Relaxed surfaces of Ba7Bi8O24 (R32)

Miller indices refer to the conventional cell with roughly a = 12.2 Å, c = 14.9 Å. A slab's termination, or an adsorbate's site, needn't be the most stable one. Unless it was free, the lattice is the bulk crystal's, which may come from another functional.

A (10-11) slab (14 Ba, 16 Bi and 48 O atoms), relaxed in r2SCAN+rVV10 with the first 38 atoms held:
78
Lattice="8.6082 0 0 -0.0278 8.6082 0 0 0 31.015" pbc="T T F"
O 2.253 1.984 12.216
O 6.236 2.281 12.211
Ba 4.249 4.262 12.211
Ba 8.553 4.295 12.179
O 6.52 6.266 12.207
O 1.946 6.558 12.211
Ba 4.202 8.566 12.244
Ba 8.544 8.561 12.211
O 8.553 2.326 14.141
O 6.437 8.568 14.077
O 2.261 4.256 14.192
O 4.23 6.534 14.215
Bi 2.074 2.093 14.381
Bi 6.423 2.086 14.374
O 8.547 6.121 14.419
Bi 2.065 6.418 14.386
Bi 6.407 6.428 14.384
O 2.062 8.559 14.377
O 4.249 1.959 14.507
O 6.245 4.25 14.489
O 6.407 2.083 16.515
O 2.033 2.383 16.508
Ba 4.267 4.216 16.515
Ba 8.533 4.248 16.521
O 2.299 6.178 16.515
O 6.093 6.456 16.523
Ba 4.221 8.558 16.51
O 4.239 2.239 18.541
O 6.524 4.242 18.524
Bi 2.062 2.069 18.647
Bi 2.058 6.411 18.645
O 2.349 8.538 18.611
Bi 6.404 2.067 18.657
Bi 6.383 6.416 18.65
O 8.525 6.407 18.654
O 1.949 4.246 18.816
O 4.221 6.222 18.839
O 6.143 8.545 18.89
O 6.135 2.113 7.97
O 2.183 2.526 7.993
O 2.289 6.046 8.01
O 5.99 6.439 7.989
Ba 0.145 4.268 8.137
Ba 4.306 4.261 8.128
Ba 4.401 8.578 8.071
Bi 2.122 2.1 10.018
Bi 6.425 2.105 10.013
O 6.59 4.268 9.971
Bi 2.113 6.433 10.024
Bi 6.416 6.437 10.012
O 2.435 8.559 9.988
O 4.266 2.293 10.135
O 8.571 6.413 10.058
O 8.564 2.099 10.259
O 1.977 4.277 10.332
O 4.247 6.255 10.327
O 6.166 8.578 10.276
O 8.507 2.069 18.89
O 6.194 2.276 20.748
O 1.948 6.565 20.76
Ba 4.213 4.23 20.874
Ba 8.501 4.261 20.864
O 6.448 6.277 20.948
Ba 4.173 8.544 20.908
Ba 8.523 8.519 20.876
O 2.19 1.972 20.958
O 6.422 0.013 22.607
O 8.447 2.082 22.603
O 2.079 4.315 22.622
O 4.128 6.386 22.664
Bi 6.375 2.086 22.81
O -0.015 6.355 22.814
Bi 2.053 6.388 22.825
O 4.313 2.036 22.871
O 6.372 4.15 22.862
O 2.03 8.454 22.878
Bi 2.072 2.08 23.082
Bi 6.368 6.38 23.08

A (11-20) slab (14 Ba, 16 Bi and 48 O atoms), relaxed in r2SCAN+rVV10 with the first 39 atoms held:
78
Lattice="8.6082 0 0 -0.0555 12.1541 0 0 0 29.404" pbc="T T F"
O 2.088 1.716 12.272
O 6.464 10.438 12.272
O 6.579 4.456 12.379
O 1.973 7.698 12.379
O 6.463 1.51 12.49
O 2.09 10.644 12.49
O 2.005 4.666 12.582
O 6.548 7.488 12.582
O 4.295 3.055 13.81
O 4.258 9.1 13.81
Ba 4.304 0 13.997
Bi 2.118 3.01 14.004
Bi 6.46 3.015 14.013
Ba -0.028 6.077 13.958
Ba 4.276 6.077 14.004
Bi 2.093 9.139 14.013
Bi 6.435 9.144 14.004
O 8.586 3.201 14.247
O -0.034 8.953 14.247
O 6.264 4.679 15.407
O 2.289 7.475 15.407
O 2.432 1.475 15.494
O 6.121 10.679 15.494
O 2.28 4.472 15.621
O 6.272 7.682 15.621
O 6.226 1.676 15.686
O 2.327 10.478 15.686
O -0.028 6.077 16.738
O 0 0 17.034
Bi 6.467 0.004 17.025
Bi 2.086 12.15 17.025
Ba -0.009 3.035 17.056
Ba 4.258 3.061 17.076
Bi 2.102 6.082 17.072
Bi 6.451 6.072 17.072
Ba 4.295 9.093 17.076
Ba 8.561 9.119 17.056
O 4.304 0 17.295
O 4.276 6.077 17.256
Ba 4.276 6.077 8.393
O 2.449 4.442 9.648
O 6.143 4.691 9.553
O 2.41 7.463 9.553
O 6.104 7.712 9.648
O 6.38 1.727 9.725
O 2.173 10.427 9.725
O 0 0 10.677
Ba 8.406 3.112 10.707
Ba 0.147 9.042 10.707
Bi 2.121 6.003 10.948
Bi 6.431 6.151 10.948
Bi 6.493 0.104 10.95
Ba 4.401 3.036 10.976
O -0.028 6.077 10.989
Ba 4.152 9.118 10.976
Bi 2.059 12.05 10.95
O 4.304 0 11.197
O 4.276 6.077 11.318
O 6.531 4.228 18.217
O 2.022 7.926 18.217
O 2.049 1.716 18.282
O 6.504 10.438 18.282
O 1.981 4.516 18.531
O 6.572 7.638 18.531
O 6.486 1.396 18.935
O 2.067 10.758 18.935
O 4.234 2.874 19.822
O 4.318 9.28 19.822
O 0.006 2.831 19.991
Bi 2.12 2.899 20.004
Bi 6.445 3.222 20.037
Bi 2.108 8.933 20.037
Bi 6.433 9.255 20.004
O 8.547 9.323 19.991
Ba 0 0 20.116
Ba 4.304 0 20.09
O 2.174 1.222 21.164
O 6.379 10.932 21.164
